Relaxed structures: amorphous SiO2/HfO2 with an oxide layer of 75% B and 25% Na

Each slab has the added oxide between SiO2 below and HfO2 above. Learned potentials melted, quenched and relaxed it. DFT then relaxed only its middle, for up to 12 steps.

A slab (B6Hf24Na2O106Si24), relaxed in r2SCAN:
162
Lattice="10.5 0 0 0 10.5 0 0 0 28" pbc="T T F"
O 8.038 7.598 5.013
O 9.515 9.741 5.036
O 1.297 8.131 5.099
O 1.614 5.299 5.216
O 1.598 0.231 5.263
O 8.597 4.931 5.399
O 2.584 2.646 5.513
O 6.602 9.758 5.492
Si 8.099 9.102 5.643
Si 0.568 9.525 5.596
Si 1.216 6.733 5.94
O 4.185 0.449 5.974
O 0.085 3.268 6.011
Si 1.607 3.85 6.021
Si 8.619 6.443 5.977
Si 2.69 1.112 6.096
O 10.165 6.702 6.379
Si 9.147 3.828 6.475
O 7.977 2.748 6.641
Si 5.559 10.349 6.632
O 0.426 9.484 7.223
O 2.138 6.81 7.275
O 8.351 9.051 7.255
O 6.371 1.012 7.379
O 7.773 6.522 7.35
O 2.039 4.202 7.539
O 2.243 1.185 7.665
O 9.152 0.88 7.84
Si 7.746 1.691 7.836
O 5.19 9.317 7.864
O 9.245 4.48 7.983
Si 9.56 9.828 8.011
Si 2.451 5.575 8.287
Si 8.066 5.465 8.531
O 4.051 5.562 8.533
O 6.657 4.666 8.61
Si 2.547 1.175 9.236
O 7.528 2.071 9.41
Si 5.292 5.016 9.441
Si 4.979 9.721 9.421
O 3.994 0.502 9.505
O 9.57 9.434 9.541
O 1.639 5.708 9.667
O 2.401 2.64 9.89
O 1.445 0.275 9.989
O 8.562 6.049 9.957
O 6.408 10.207 9.999
O 4.963 3.703 10.306
O 1.504 8.224 10.38
O 4.465 8.536 10.378
O 5.545 6.196 10.51
Si 7.065 1.069 10.591
Si 1.575 6.703 10.934
Si 1.441 9.642 11.123
Si 9.165 9.595 11.081
B 2.414 2.939 11.226
Si 4.618 7.226 11.344
O 8.29 0.406 11.44
Si 8.955 6.63 11.428
O 8.492 8.205 11.47
O 6.047 1.734 11.623
O 0.096 6.474 11.659
O 3.088 6.662 11.65
Si 5.08 3.038 11.786
O 1.487 3.558 11.948
O 0.03 9.767 11.938
O 3.526 2.499 12.014
O 2.604 9.76 12.211
O 7.97 6.077 12.601
O 5.605 7.564 12.621
O 5.504 3.918 13.015
Na 6.11 9.803 13.012
B 2.756 0.127 13.283
Si 6.85 6.864 13.537
O 1.822 1.006 13.674
O 8.673 2.672 13.896
Hf 2.157 3.161 13.857
O 3.97 10.447 13.893
O 7.665 8.143 14.228
Na 10.416 10.336 14.165
O 3.06 4.797 14.319
O 6.181 0.976 14.485
B 9.769 2.499 14.635
O 6.168 5.973 14.65
O 3.894 2.436 14.826
O 0.393 3.254 14.818
Si 4.634 1.001 14.953
Hf 4.922 4.44 14.952
Hf 7.521 2.07 15.513
B 8.277 8.275 15.488
O 9.666 1.471 15.619
O 9.552 8.796 15.625
O 6.156 3.295 16.066
O 4.483 0.423 16.443
O 7.593 7.905 16.603
O 8.647 3.458 16.746
O 4.339 4.83 17.048
O 7.222 0.714 17.109
O 1.735 3.761 17.051
O 1.901 7.949 17.052
Hf 0.085 2.67 17.204
O 0.865 0.514 17.279
Hf 0.243 8.929 17.322
O 4.706 7.257 17.536
B 4.447 5.961 17.804
O 9.837 7.082 18.117
Hf 5.368 0.613 18.168
O 3.904 2.043 18.536
Hf 7.954 3.949 18.543
O 9.838 4.738 18.466
B 10.496 5.924 18.519
Hf 7.783 7.724 18.52
Hf 2.939 3.904 18.551
Hf 3.041 7.824 18.644
O 9.182 9.37 18.586
Hf 2.328 0.612 18.678
O 3.906 9.744 18.711
Hf 8.289 0.595 18.801
O 9.343 2.224 18.816
O 7.109 5.806 18.927
O 6.667 2.206 19.126
O 1.423 2.398 19.145
O 3.817 5.788 19.056
O 1.265 5.963 19.064
O 6.637 9.503 19.099
O 1.398 9.294 19.173
O 2.606 0.595 20.775
O 7.857 0.595 20.779
O 2.604 4.095 20.777
O 7.856 4.095 20.781
O 2.606 7.595 20.774
O 7.858 7.594 20.78
O 0.078 0.595 20.968
O 5.328 0.595 20.972
O 0.076 4.096 20.972
O 5.326 4.093 20.971
O 0.077 7.596 20.971
O 5.33 7.594 20.971
Hf 1.192 2.346 21.259
Hf 6.444 2.345 21.264
Hf 1.192 5.846 21.258
Hf 6.443 5.843 21.262
Hf 1.193 9.345 21.256
Hf 6.444 9.345 21.261
Hf 3.856 0.593 22.361
Hf 9.109 0.594 22.363
Hf 3.855 4.093 22.362
Hf 9.106 4.094 22.366
Hf 3.857 7.594 22.359
Hf 9.107 7.595 22.364
O 2.561 2.347 22.734
O 7.813 2.347 22.739
O 2.56 5.849 22.733
O 7.811 5.846 22.738
O 2.562 9.348 22.731
O 7.812 9.347 22.737
O 5.003 2.344 22.789
O 10.254 2.343 22.785
O 5.001 5.843 22.784
O 10.254 5.845 22.786
O 5.003 9.343 22.784
O 10.255 9.345 22.784

A slab (B6Hf24Na2O106Si24), relaxed in r2SCAN:
162
Lattice="10.5 0 0 0 10.5 0 0 0 29" pbc="T T F"
O 3.55 8.438 5.434
O 6.117 7.909 5.496
O 0.806 8.001 5.629
O 8.722 7.001 5.667
O 2.307 5.9 5.875
O 5.354 0.035 6.093
O 6.654 5.325 6.137
Si 2.321 7.546 6.056
Si 4.986 8.916 6.121
Si 7.18 6.887 6.226
O 6.625 2.439 6.498
Si 10.06 7.42 6.533
Si 6.469 0.862 7.018
O 7.717 10.283 6.962
O 0.992 3.598 7.069
Si 6.401 3.985 7.079
Si 1.484 5.181 7.124
O 0.138 6.085 7.294
O 4.889 4.062 7.649
O 9.618 8.591 7.585
O 7.299 7.582 7.712
O 2.421 7.739 7.671
O 4.834 8.659 7.727
Si 8.091 9.01 7.949
O 7.447 4.266 8.278
O 2.571 5.163 8.35
Si 1.266 2.675 8.404
O 0.709 1.144 8.517
Si 3.432 8.661 8.521
O 2.777 10.134 8.514
O 6.251 1.048 8.643
O 2.889 2.609 8.595
Si 3.678 4.028 8.715
Si 1.538 0.082 9.399
O 7.686 9.481 9.443
O 0.633 3.428 9.703
Si 7.379 4.844 9.819
O 0.703 9.26 9.753
Si 6.719 0.191 9.949
O 8.707 5.706 10.046
O 3.655 8.095 9.993
O 6.05 5.748 10.192
O 4.087 4.149 10.258
O 5.306 10.302 10.649
O 2.097 0.676 10.781
O 7.425 3.733 11.035
O 0.028 7.119 10.957
O 7.561 0.903 11.137
Si 4.84 5.229 11.182
Si 0.541 8.594 11.215
Si 0.528 3.228 11.307
Si 9.571 5.932 11.396
O 10.118 1.906 11.623
Si 3.413 7.856 11.56
O 3.797 6.31 11.778
O 10.379 4.599 11.86
O 1.975 2.919 12.031
O 1.95 8.349 11.983
O 10.094 9.612 12.025
Si 2.337 1.338 12.247
Si 4.901 10.243 12.216
O 5.454 4.537 12.5
O 4.388 8.741 12.507
Si 10.212 0.611 12.64
O 3.849 0.905 12.639
Si 6.893 3.816 12.588
O 8.715 6.484 12.656
Si 7.407 0.913 12.767
O 6.253 10.323 13.112
O 6.792 2.337 13.201
O 1.214 0.718 13.254
O 8.835 0.724 13.503
O 7.829 4.562 13.673
B 8.266 5.876 13.807
Na 5.597 8.807 14.931
O 8.207 6.465 14.989
O 3.227 2.917 15.369
Na 7.563 2.708 15.546
O 7.818 8.69 15.612
O 6.864 0.42 15.839
B 1.88 2.94 15.807
O 5.429 3.799 15.832
O 1.049 7.421 15.81
O 3.708 7.985 15.803
O 1.124 1.836 15.93
B 8.429 7.464 15.935
O 1.435 4.31 15.984
Hf 2.516 6.22 16.017
B 4.365 3.02 16.125
B 7.473 9.829 16.348
B 3.594 8.997 16.712
O 9.172 7.221 17.024
O 4.624 9.79 17.169
O 3.994 5.668 17.336
O 4.441 2.356 17.379
O 2.393 9.233 17.42
O 6.897 6.025 17.616
O 10.211 9.886 17.614
O 9.828 2.806 17.673
Hf 0.541 8.081 17.724
O 7.464 9.803 17.721
O 6.997 2.686 17.753
Hf 5.754 4.511 17.85
Hf 5.964 0.856 17.936
Hf 0.564 1.192 17.916
O 1.626 6.219 17.861
O 1.915 2.807 18.047
Hf 0.653 4.382 18.093
O 9.506 4.791 19.117
Hf 8.158 6.417 19.134
Hf 8.409 2.814 19.216
Hf 3.372 2.534 19.326
Hf 3.241 6.179 19.266
O 4.35 7.821 19.314
O 9.7 7.904 19.317
Hf 3.36 9.502 19.301
Hf 8.683 9.672 19.338
O 4.487 0.809 19.383
O 9.617 1.067 19.432
O 4.38 4.33 19.409
O 1.887 0.823 19.562
O 1.814 8.052 19.638
O 7.097 0.965 19.654
O 7.049 4.466 19.678
O 1.783 4.556 19.761
O 7.21 8.081 19.762
O 8.23 2.726 21.349
O 2.982 6.217 21.349
O 8.231 6.223 21.349
O 2.985 9.718 21.345
O 8.237 9.72 21.349
O 2.981 2.729 21.351
O 0.451 2.721 21.54
O 5.702 2.723 21.543
O 0.453 6.22 21.54
O 5.703 6.221 21.545
O 0.457 9.721 21.547
O 5.708 9.719 21.537
Hf 1.568 0.973 21.83
Hf 6.82 0.973 21.825
Hf 1.572 4.472 21.831
Hf 6.821 4.472 21.831
Hf 1.572 7.97 21.827
Hf 6.823 7.97 21.831
Hf 4.234 2.721 22.936
Hf 9.483 2.721 22.934
Hf 4.234 6.219 22.937
Hf 9.485 6.22 22.934
Hf 4.237 9.719 22.929
Hf 9.484 9.72 22.936
O 2.937 0.973 23.3
O 8.185 0.975 23.302
O 2.938 4.478 23.31
O 8.189 4.478 23.307
O 2.941 7.971 23.299
O 8.191 7.973 23.306
O 0.128 0.973 23.359
O 5.378 0.968 23.35
O 0.132 4.469 23.357
O 5.382 4.468 23.361
O 0.133 7.968 23.357
O 5.383 7.973 23.358

A slab (B6Hf24Na2O106Si24), relaxed in r2SCAN:
162
Lattice="10.5 0 0 0 10.5 0 0 0 29" pbc="T T F"
O 10.174 3.996 5.444
O 0.719 6.55 5.512
O 10.313 9.225 5.605
O 7.575 3.194 5.746
O 9.475 1.37 5.835
O 2.319 4.42 5.823
O 6.128 1.006 5.922
O 4.923 3.544 6.097
Si 0.816 5 6.077
Si 9.132 2.937 6.153
Si 0.765 8.012 6.216
O 2.261 8.677 6.276
Si 6.217 2.586 6.423
O 4.152 6.164 6.365
Si 10.264 0.127 6.489
O 5.412 8.695 6.499
Si 3.755 4.588 6.596
O 3.888 0.28 6.676
O 1.303 0.606 6.705
Si 5.433 10.312 6.816
Si 2.505 10.096 7.078
Si 4.936 7.294 7.241
O 0.504 5.069 7.674
O 6.242 6.45 7.689
O 9.269 3.171 7.757
O 0.287 7.834 7.76
O 6.409 2.52 8.049
O 9.679 10.195 7.952
O 8.171 8.088 8.11
O 3.454 4.271 8.159
O 6.099 10.469 8.299
Si 9.75 4.507 8.542
O 4.032 7.667 8.546
Si 9.619 8.668 8.51
O 8.523 5.543 8.668
Si 7.463 6.754 8.681
O 2.544 9.824 8.67
Si 6.594 1.3 9.11
Si 3.276 8.698 9.554
Si 3.397 4.31 9.746
O 8.092 1.118 9.752
O 10.314 4.051 10
O 6.784 6.946 10.134
O 9.728 8.412 10.092
O 2.384 3.119 10.199
O 5.63 1.64 10.396
O 4.876 4.257 10.449
O 2.752 5.632 10.434
O 4.384 9.416 10.479
O 2.227 8.076 10.575
Si 0.954 3.385 10.961
O 6.92 9.75 10.983
Si 8.04 0.43 11.232
O 1.264 10.127 11.432
O 0.515 1.915 11.466
Si 5.464 9.483 11.628
Si 6.813 6.979 11.74
Si 9.443 8.536 11.676
B 1.263 0.853 11.97
Si 5.852 1.66 12.019
Si 5.15 4.484 12.037
Si 2.449 5.593 12.047
O 9.19 10.116 11.96
Si 1.762 8.571 12.077
O 1.251 4.474 12.17
O 8.285 7.487 12.16
O 7.453 1.524 12.27
O 6.403 5.501 12.288
O 5.655 8.012 12.347
O 5.155 0.282 12.588
O 0.218 8.143 12.552
O 5.406 3.03 12.719
O 3.825 5.039 12.768
O 2.272 7 12.768
O 2.004 1.098 13.127
O 2.739 9.293 13.254
B 2.517 0.033 13.802
Na 4.064 7.682 14.291
Na 10.325 7.285 14.716
O 8.28 8.254 14.957
O 2.744 0.184 15.152
B 7.109 8.425 15.316
B 0.481 3.556 15.644
O 0.466 2.292 15.726
O 0.478 4.831 15.708
O 5.894 8.593 15.711
B 6.181 3.513 15.771
O 6.156 4.775 15.838
O 6.283 2.26 15.89
O 1.104 9.046 15.893
B 1.914 10.116 16.067
O 1.894 0.188 17.356
O 1.72 6.92 17.616
O 4.425 7.016 17.604
O 9.741 6.994 17.611
O 4.486 10.435 17.637
O 7.005 10.423 17.611
O 9.872 0.002 17.725
O 1.818 3.522 17.674
O 9.741 3.498 17.72
O 6.958 7.024 17.65
Hf 5.709 1.536 17.82
O 4.768 3.479 17.769
Hf 5.667 5.429 17.85
Hf 0.495 8.638 17.849
Hf 0.545 1.8 17.886
Hf 0.608 5.238 17.943
Hf 5.818 8.738 17.919
O 7.278 1.933 19.022
O 7.263 5.024 19.029
Hf 3.204 3.486 19.148
Hf 8.391 6.992 19.113
Hf 8.425 10.476 19.106
Hf 3.149 0.002 19.161
Hf 3.099 7.008 19.151
Hf 8.529 3.49 19.257
O 1.973 8.816 19.252
O 2.005 1.707 19.361
O 2.034 5.23 19.444
O 7.264 8.74 19.409
O 4.553 1.67 19.592
O 9.791 1.738 19.63
O 4.545 5.314 19.592
O 9.795 5.285 19.62
O 4.517 8.729 19.603
O 9.747 8.704 19.586
O 3.388 3.499 21.278
O 8.639 3.501 21.283
O 3.38 6.985 21.281
O 8.63 6.985 21.283
O 3.387 10.489 21.28
O 8.639 10.489 21.281
O 0.663 3.491 21.473
O 5.913 3.494 21.476
O 0.656 6.987 21.477
O 5.906 6.993 21.482
O 0.663 10.486 21.47
O 5.909 10.49 21.477
Hf 4.798 1.744 21.765
Hf 10.049 1.738 21.763
Hf 4.792 5.242 21.768
Hf 10.039 5.238 21.769
Hf 4.793 8.74 21.768
Hf 10.044 8.736 21.766
Hf 2.13 3.49 22.861
Hf 7.381 3.493 22.866
Hf 2.125 6.986 22.865
Hf 7.376 6.991 22.869
Hf 2.129 10.486 22.861
Hf 7.379 10.49 22.863
O 3.421 1.742 23.229
O 8.672 1.743 23.23
O 3.416 5.239 23.239
O 8.666 5.242 23.244
O 3.417 8.738 23.236
O 8.669 8.738 23.234
O 0.982 1.736 23.288
O 6.232 1.742 23.291
O 0.975 5.237 23.295
O 6.225 5.242 23.297
O 0.978 8.739 23.293
O 6.228 8.745 23.298

A slab (B6Hf24Na2O106Si24), relaxed in r2SCAN:
162
Lattice="10.5 0 0 0 10.5 0 0 0 29" pbc="T T F"
O 3.506 0.895 5.413
O 6.03 0.002 5.54
O 8.492 1.073 5.641
O 0.724 1.404 5.563
O 3.828 8.836 5.852
Si 4.524 10.298 6.076
Si 2.151 1.126 6.296
Si 9.848 1.529 6.42
O 1.508 7.546 6.413
Si 7.138 0.727 6.486
O 4.62 3.964 6.525
O 7.426 4.479 6.469
O 1.972 4.996 6.622
O 9.909 5.659 6.703
O 9.697 3.078 6.827
Si 2.565 8.672 6.896
O 1.912 10.171 7.018
O 6.497 2.115 7.056
Si 6.124 3.7 7.128
Si 0.924 6.165 7.087
O 2.488 2.455 7.192
Si 3.104 3.962 7.192
Si 8.919 4.444 7.175
O 4.598 0.019 7.714
O 9.974 0.565 7.733
O 7.571 10.186 7.669
O 3.237 8.404 8.371
Si 8.942 10.105 8.552
O 6.092 4.233 8.671
O 3.309 4.565 8.657
O 0.801 6.593 8.656
O 8.658 4.427 8.794
O 9.435 8.549 8.786
Si 4.135 9.627 8.999
Si 4.691 4.526 9.628
Si 10.321 7.434 9.609
O 5.492 9.38 9.841
O 8.667 0.37 9.909
O 3.107 10.365 10.006
Si 9.021 4.756 10.307
O 9.415 6.325 10.367
O 4.803 5.914 10.528
O 4.573 3.339 10.718
O 0.747 8.145 10.71
O 10.054 3.627 10.838
O 7.775 4.597 11.353
Si 5.802 9.437 11.443
Si 8.61 0.293 11.503
Si 3.081 0.096 11.613
O 6.08 7.9 11.798
O 7.062 10.402 11.841
O 2.93 1.647 11.872
Na 6.695 2.519 11.914
B 9.977 2.72 11.874
O 8.905 1.821 11.959
Si 5.134 6.586 11.991
O 9.672 9.728 11.987
Si 0.554 8.918 12.11
Si 3.887 2.93 12.213
O 4.49 10.006 12.203
O 1.849 9.831 12.328
O 2.758 4.048 12.602
O 0.4 2.713 12.841
Si 7.6 5.238 12.847
O 6.064 5.636 12.911
O 0.554 5.313 12.994
O 3.934 6.955 13.017
O 8.653 6.434 13.096
O 5.023 2.646 13.231
Si 1.356 3.948 13.381
O 0.362 7.919 13.363
Si 10.188 6.482 13.654
O 7.804 4.078 13.948
B 4.215 6.777 14.387
O 9.513 10.446 14.562
O 1.432 3.694 14.968
O 3.943 5.652 15.09
O 10.136 6.283 15.232
O 4.927 7.711 15.164
B 8.465 9.896 15.208
O 7.176 10.394 15.155
O 1.754 0.711 15.302
Si 7.675 3.762 15.537
Na 4.057 9.986 15.47
B 6.81 1.149 15.558
O 7.769 2.157 15.702
O 5.529 1.417 15.916
Hf 0.39 9.889 15.972
O 8.846 8.846 16.06
O 1.773 8.473 16.235
O 6.315 4.32 16.285
O 8.94 4.462 16.263
B 9.636 5.644 16.299
Hf 1.448 2.3 16.369
Hf 5.116 6.304 16.635
O 0.133 1.015 17.246
Hf 4.967 2.856 17.186
O 3.159 2.166 17.383
O 9.822 6.261 17.499
O 4.078 4.701 17.628
O 6.912 6.75 17.773
O 3.512 9.953 17.782
O 7.176 9.748 17.924
O 0.677 3.703 18.07
O 3.992 7.204 18.117
Hf 8.548 8.371 18.079
Hf 2.207 8.472 18.129
O 0.055 9.158 18.069
O 5.475 1.883 18.826
B 1.405 3.199 19.101
O 8.767 1.597 19.234
O 1.696 6.729 19.192
Hf 10.383 0.481 19.256
Hf 3.641 0.596 19.308
Hf 3.533 5.637 19.303
Hf 10.48 5.613 19.275
Hf 7.079 0.53 19.371
Hf 7.317 5.66 19.443
O 1.585 1.909 19.476
O 8.86 6.975 19.644
O 8.822 4.425 19.788
O 5.416 4.907 19.842
O 1.946 9.803 19.808
O 1.948 4.27 19.861
O 8.796 9.646 19.863
O 5.257 10.015 19.938
O 0.095 0.467 21.497
O 3.591 0.465 21.5
O 7.094 0.466 21.502
O 0.097 5.716 21.493
O 3.582 5.717 21.493
O 7.087 5.716 21.489
O 0.096 3.19 21.695
O 3.593 3.189 21.693
O 7.098 3.191 21.69
O 0.09 8.441 21.688
O 3.589 8.441 21.694
O 7.091 8.44 21.685
Hf 1.844 4.307 21.981
Hf 5.344 4.306 21.975
Hf 8.847 4.305 21.977
Hf 1.84 9.558 21.981
Hf 5.341 9.558 21.985
Hf 8.842 9.558 21.98
Hf 0.096 1.719 23.084
Hf 3.595 1.72 23.084
Hf 7.096 1.723 23.084
Hf 0.09 6.972 23.078
Hf 3.587 6.968 23.078
Hf 7.089 6.97 23.073
O 5.337 5.677 23.444
O 8.84 5.68 23.445
O 1.843 0.427 23.456
O 5.344 0.428 23.457
O 8.849 0.427 23.454
O 1.847 2.87 23.511
O 5.347 2.87 23.504
O 8.845 2.87 23.511
O 1.84 5.678 23.455
O 1.836 8.12 23.508
O 5.342 8.117 23.506
O 8.837 8.12 23.505

A slab (B6Hf24Na2O106Si24), relaxed in r2SCAN:
162
Lattice="10.5 0 0 0 10.5 0 0 0 28" pbc="T T F"
O 4.682 3.587 5.001
O 3.889 1.062 5.085
O 7.399 4.626 5.113
O 5.248 6.187 5.079
O 4.439 8.883 5.175
O 2.062 2.992 5.438
O 0.279 1.008 5.518
Si 5.783 4.693 5.496
Si 3.622 2.554 5.724
O 9.86 3.636 5.689
O 9.553 6.292 5.847
O 8.658 9.953 5.774
Si 5.192 7.603 5.873
Si 4.602 10.347 5.882
Si 0.587 2.57 6.01
Si 8.778 4.847 6.013
O 6.201 0.14 6.05
O 6.732 8.081 6.15
O 0.325 8.695 6.285
Si 10.162 10.208 6.315
Si 7.301 9.563 6.553
Si 10.303 7.266 6.939
O 5.727 4.439 7.089
O 4.367 7.405 7.244
O 3.867 2.398 7.344
O 4.069 10.345 7.428
O 0.714 2.523 7.625
O 8.222 4.952 7.56
O 1.017 6.368 7.555
O 10.142 0.188 7.869
Si 6.739 4.906 8.246
O 9.318 7.638 8.183
O 7.586 9.566 8.155
Si 4.22 1.172 8.37
Si 10.347 1.604 8.636
Si 4.479 6.776 8.717
O 8.844 2.177 8.85
O 3.221 5.725 8.873
O 5.992 6.195 8.871
O 5.665 1.269 9.075
Si 1.653 6.168 9.081
Si 8.552 8.685 9.145
O 6.779 3.797 9.399
O 3.135 1.109 9.545
O 4.315 7.854 9.909
O 0.607 1.564 10.021
Si 8.014 2.965 9.996
O 0.793 5.102 9.96
O 1.751 7.536 9.999
O 9.509 9.594 10.139
O 7.712 7.838 10.261
Si 6.055 0.961 10.624
O 8.982 4.027 10.68
O 6.282 9.888 10.773
Si 3.023 8.067 10.889
O 7.339 1.863 11.002
Si 3.293 0.705 11.1
Si 10.381 4.607 11.232
O 2.983 9.64 11.243
Si 7.015 8.648 11.481
O 4.761 1.218 11.585
Si 0.714 1.78 11.608
Si 9.677 9.74 11.752
O 2.233 1.456 12.032
O 0.551 3.321 11.998
O 10.124 0.736 12.201
O 3.241 7.347 12.327
O 10.138 5.666 12.382
O 0.216 8.66 12.384
O 8.19 9.407 12.393
O 6.099 7.789 12.45
O 7.805 4.471 13.633
Hf 4.641 7.35 13.724
Si 10.458 8.124 13.913
O 8.891 7.521 14.022
O 4.908 5.511 14.127
Hf 9.359 5.463 14.243
O 0.781 6.933 14.533
O 7.655 0.533 14.565
O 1.734 0.875 14.61
O 10.115 9.537 14.722
B 7.106 1.595 14.926
Na 2.009 5.064 14.857
B 2.865 1.27 15.008
Hf 6.439 4.655 15.036
O 5.947 8.48 15.002
Hf 7.921 9.042 14.959
O 10.319 4.013 15.232
O 6.498 2.622 15.28
O 3.966 1.655 15.466
O 7.883 5.879 15.777
O 3.894 7.734 15.772
Hf 0.497 0.225 16.191
B 0.153 3.157 16.254
B 5.186 8.458 16.28
O 9.979 1.936 16.463
O 2.779 5.79 16.823
O 8.164 9.079 16.825
B 3.187 7.082 16.865
O 5.108 9.786 16.867
O 1.203 3.45 17.049
O 5.907 4.793 17.005
O 2.227 0.317 17.226
O 0.31 9.102 17.246
O 5.766 7.616 17.302
Hf 4.202 1.1 17.575
Hf 7.349 6.297 17.741
O 9.39 6.727 17.944
O 2.973 7.873 17.931
O 5.915 1.963 18.103
O 3.547 2.893 18.243
Hf 2.303 4.5 18.396
Hf 5.484 3.814 18.73
Hf 9.21 8.925 18.703
Hf 1.879 9.311 18.714
B 10.479 6.588 18.751
Hf 5.985 9.159 18.768
Na 8.983 2.117 18.932
O 0.549 5.378 19.085
O 7.423 7.789 19.148
O 7.231 4.937 19.167
O 4.005 5.2 19.227
O 3.973 10.302 19.171
O 7.526 10.344 19.152
O 0.435 7.751 19.322
O 0.183 10.455 19.253
O 2.153 9.155 20.85
O 2.143 3.904 20.854
O 5.642 3.904 20.853
O 9.137 3.906 20.856
O 5.654 9.154 20.855
O 9.148 9.156 20.851
O 2.145 1.184 21.044
O 9.146 1.186 21.047
O 2.147 6.433 21.048
O 5.649 6.434 21.05
O 9.148 6.434 21.049
O 5.647 1.182 21.051
Hf 0.395 0.071 21.329
Hf 3.896 0.07 21.334
Hf 7.397 0.07 21.337
Hf 0.396 5.32 21.336
Hf 3.897 5.32 21.334
Hf 7.396 5.319 21.338
Hf 2.143 2.655 22.437
Hf 5.643 2.658 22.439
Hf 9.143 2.656 22.441
Hf 2.149 7.908 22.436
Hf 5.651 7.907 22.44
Hf 9.15 7.907 22.437
O 0.388 3.951 22.81
O 3.892 3.955 22.811
O 7.386 3.952 22.814
O 0.399 9.203 22.803
O 3.901 9.206 22.811
O 7.402 9.203 22.813
O 0.395 1.508 22.861
O 3.891 1.512 22.859
O 7.394 1.509 22.865
O 0.4 6.761 22.864
O 3.898 6.763 22.859
O 7.4 6.76 22.865

A slab (B6Hf24Na2O106Si24), relaxed in r2SCAN:
162
Lattice="10.5 0 0 0 10.5 0 0 0 29" pbc="T T F"
O 6.337 0.711 5.535
O 6.951 3.549 5.466
O 4.456 2.57 5.836
O 8.089 6.135 5.791
O 9.718 8.455 5.848
Si 6.037 2.273 5.977
O 7.079 8.586 6.018
O 1.895 8.942 6
O 0.237 0.528 6.143
Si 7.242 4.876 6.438
Si 8.378 7.651 6.383
Si 0.393 9.435 6.441
O 2.039 2.406 6.473
O 3.613 6.975 6.527
O 4.548 9.423 6.507
Si 6.135 9.835 6.457
O 5.799 5.492 6.832
Si 3.227 8.515 6.855
Si 0.662 1.818 7.049
O 9.952 2.892 6.964
Si 3.451 2.865 7.092
O 3.433 4.455 7.374
Si 4.321 5.8 7.398
O 6.229 2.314 7.575
O 8.01 4.345 7.782
O 8.595 7.397 7.971
O 6.647 10.227 7.954
O 0.296 9.447 8.055
Si 8.977 3.139 8.246
O 2.76 8.645 8.429
O 3.767 2.085 8.509
Si 6.831 1.205 8.575
O 0.946 1.65 8.659
O 8.358 1.677 8.677
O 4.397 6.359 8.894
Si 1.286 8.733 9.116
O 0.512 7.299 9.293
Si 9.382 7.355 9.375
O 9.811 3.491 9.577
O 5.91 1.297 9.898
Si 4.455 2.058 9.995
Si 0.639 2.592 9.974
Na 7.018 4.842 10.127
O 8.976 6.024 10.224
O 8.892 8.643 10.195
O 4.81 3.607 10.341
O 1.715 3.774 10.31
O 1.304 9.586 10.447
Si 4.231 6.79 10.453
O 2.677 6.374 10.767
O 4.825 8.256 10.811
O 0.405 1.542 11.159
O 3.565 1.508 11.205
O 5.199 5.819 11.345
Si 1.955 5.017 11.364
Si 0.746 0.019 11.666
Si 4.707 4.331 11.812
Si 9.405 5.837 11.828
Si 8.733 8.788 11.821
O 0.485 5.409 11.96
O 7.172 9.21 11.987
Si 5.573 8.921 12.155
O 9.855 9.884 12.234
O 3.165 4.434 12.339
O 8.365 4.685 12.293
O 9.11 7.313 12.449
O 4.729 10.212 12.565
O 1.985 0.074 12.67
Si 3.473 0.753 12.717
O 5.878 3.706 12.695
Si 7.334 4.01 13.434
O 5.528 7.824 13.352
O 3.086 7.89 13.655
O 7.913 2.632 13.926
O 3.585 1.645 14.021
B 4.394 7.536 13.997
O 6.96 5.205 14.43
O 9.826 1.523 14.698
B 8.471 1.746 14.883
B 2.845 7.338 14.947
B 0.049 0.424 15.155
O 4.195 6.856 15.185
O 9.877 9.711 15.22
O 1.334 0.522 15.488
B 7.635 5.517 15.653
O 1.819 7.336 15.73
O 7.733 1.183 15.833
Na 4.836 4.805 15.752
Hf 2.748 1.85 15.966
O 2.827 3.833 16.083
O 7.639 6.779 16.059
O 8.097 4.423 16.307
B 9.51 9.177 16.414
O 8.203 9.148 16.761
O 4.094 1.449 17.247
O 10.471 8.791 17.37
Hf 7.229 0.378 17.646
O 1.206 2.37 17.61
O 5.854 9.292 17.647
O 0.55 5.626 17.662
O 5.848 5.569 17.667
Hf 1.659 7.507 17.747
O 6.496 2.295 17.89
Hf 2.059 4.237 17.882
Hf 7.083 7.576 17.861
Hf 7.333 4.103 18.131
O 3.034 6.071 18.27
O 2.99 8.731 18.354
O 9.052 0.677 18.529
O 8.176 6.008 18.741
O 9.04 3.611 19.04
O 3.627 3.75 19.063
Hf 4.762 2.037 19.16
Hf 10.45 2.092 19.154
O 8.167 8.584 19.229
Hf 9.965 5.52 19.325
Hf 4.707 5.574 19.294
Hf 9.913 9.344 19.324
Hf 4.593 9.417 19.288
O 6.189 0.436 19.644
O 5.638 7.435 19.611
O 0.53 7.471 19.622
O 3.618 0.561 19.702
O 0.916 3.975 19.748
O 0.735 0.385 19.824
O 6.059 4.025 19.805
O 4.858 2.207 21.409
O 10.11 2.207 21.402
O 4.859 5.707 21.41
O 10.11 5.708 21.404
O 4.86 9.206 21.409
O 10.11 9.206 21.405
O 2.137 2.202 21.605
O 7.385 2.202 21.605
O 2.137 5.702 21.603
O 7.386 5.703 21.604
O 2.138 9.202 21.601
O 7.388 9.201 21.605
Hf 1.025 0.452 21.888
Hf 6.274 0.451 21.894
Hf 1.025 3.952 21.887
Hf 6.273 3.953 21.893
Hf 1.024 7.452 21.887
Hf 6.274 7.452 21.893
Hf 3.61 2.201 22.994
Hf 8.862 2.202 22.988
Hf 3.609 5.702 22.993
Hf 8.861 5.702 22.989
Hf 3.609 9.201 22.992
Hf 8.862 9.2 22.991
O 2.465 0.452 23.416
O 4.905 0.454 23.366
O 7.717 0.452 23.417
O 10.157 0.456 23.361
O 2.464 3.953 23.415
O 4.906 3.954 23.367
O 7.717 3.953 23.415
O 10.157 3.953 23.36
O 2.464 7.452 23.415
O 4.905 7.455 23.367
O 7.716 7.451 23.418
O 10.158 7.455 23.362
